Relaxed structures: P4/nmm TaMoN(001) on Pn-3m SiC2N4(100)

9 cells of TaMoN(001) on 2 of SiC2N4(100), with [010] along [011]; the film is strained by +1.9% and +1.9% in the plane and −1.0% along its normal. The learned potential PET-MAD placed the film on the substrate, for up to three pairs of terminations. DFT then relaxed up to 6 Å on each side of the interface, with the rest of the substrate held and the rest of the film rigid, and the same atoms of each slab alone.

The strained slab of P4/nmm TaMoN(001) alone (36 Mo, 36 N and 36 Ta atoms), relaxed in r2SCAN+rVV10:
108
Lattice="6.6394 6.6394 0 -6.6394 6.6394 0 0 0 26.88" pbc="T T F"
N -1.424 2.551 6.692
N -3.637 4.765 6.692
N 0.789 4.764 6.692
N -5.85 6.978 6.692
N -1.424 6.978 6.692
N 3.002 6.977 6.692
N -3.637 9.19 6.692
N 0.789 9.191 6.692
N -1.424 11.404 6.692
Ta 0.789 2.551 7.07
Ta -1.422 4.765 7.07
Ta 3.002 4.765 7.07
Ta -3.635 6.979 7.07
Ta 0.79 6.979 7.07
Ta 5.215 6.978 7.07
Ta -1.423 9.192 7.07
Ta 3.003 9.193 7.07
Ta 0.79 11.406 7.07
Mo -1.425 2.551 8.862
Mo -3.638 4.764 8.862
Mo 0.788 4.764 8.862
Mo -5.851 6.977 8.862
Mo -1.425 6.977 8.862
Mo 3.001 6.977 8.862
Mo -3.638 9.19 8.862
Mo 0.788 9.19 8.862
Mo -1.425 11.403 8.862
Mo 0.789 2.551 10.336
Mo -1.425 4.764 10.336
Mo 3.002 4.764 10.336
Mo -3.638 6.978 10.336
Mo 0.789 6.977 10.336
Mo 5.215 6.978 10.336
Mo -1.424 9.191 10.336
Mo 3.002 9.191 10.336
Mo 0.789 11.404 10.336
Ta -1.424 2.552 12.157
Ta -3.638 4.765 12.157
Ta 0.789 4.765 12.157
Ta -5.851 6.978 12.157
Ta -1.424 6.978 12.157
Ta 3.002 6.978 12.157
Ta -3.638 9.191 12.157
Ta 0.789 9.191 12.157
Ta -1.424 11.405 12.157
N 0.788 2.551 12.493
N -1.425 4.764 12.493
N 3.001 4.764 12.493
N -3.638 6.977 12.493
N 0.788 6.977 12.493
N 5.214 6.977 12.493
N -1.425 9.191 12.493
N 3.001 9.191 12.493
N 0.788 11.404 12.493
N -1.425 2.551 14.387
N -3.638 4.764 14.387
N 0.788 4.764 14.387
N -5.851 6.978 14.387
N -1.425 6.978 14.387
N 3.001 6.978 14.387
N -3.638 9.191 14.387
N 0.788 9.191 14.387
N -1.425 11.404 14.387
Ta 0.789 2.551 14.724
Ta -1.424 4.765 14.724
Ta 3.002 4.765 14.724
Ta -3.637 6.978 14.724
Ta 0.789 6.978 14.724
Ta 5.215 6.978 14.724
Ta -1.424 9.191 14.724
Ta 3.002 9.191 14.724
Ta 0.789 11.404 14.724
Mo -1.432 2.547 16.548
Mo -3.645 4.76 16.548
Mo 0.781 4.76 16.548
Mo -5.858 6.973 16.548
Mo -1.432 6.973 16.548
Mo 2.995 6.973 16.548
Mo -3.645 9.186 16.548
Mo 0.781 9.186 16.548
Mo -1.432 11.399 16.548
Mo 0.784 2.546 18.012
Mo -1.429 4.759 18.012
Mo 2.998 4.759 18.012
Mo -3.642 6.973 18.012
Mo 0.784 6.973 18.012
Mo 5.211 6.973 18.012
Mo -1.429 9.186 18.012
Mo 2.998 9.186 18.012
Mo 0.784 11.399 18.012
Ta -1.427 2.548 19.815
Ta -3.64 4.761 19.815
Ta 0.786 4.761 19.815
Ta -5.854 6.974 19.815
Ta -1.427 6.974 19.815
Ta 2.999 6.974 19.815
Ta -3.64 9.187 19.815
Ta 0.786 9.187 19.815
Ta -1.427 11.4 19.815
N 0.785 2.546 20.179
N -1.429 4.759 20.179
N 2.998 4.759 20.179
N -3.642 6.972 20.179
N 0.784 6.972 20.179
N 5.211 6.972 20.179
N -1.429 9.185 20.179
N 2.998 9.185 20.179
N 0.785 11.398 20.179
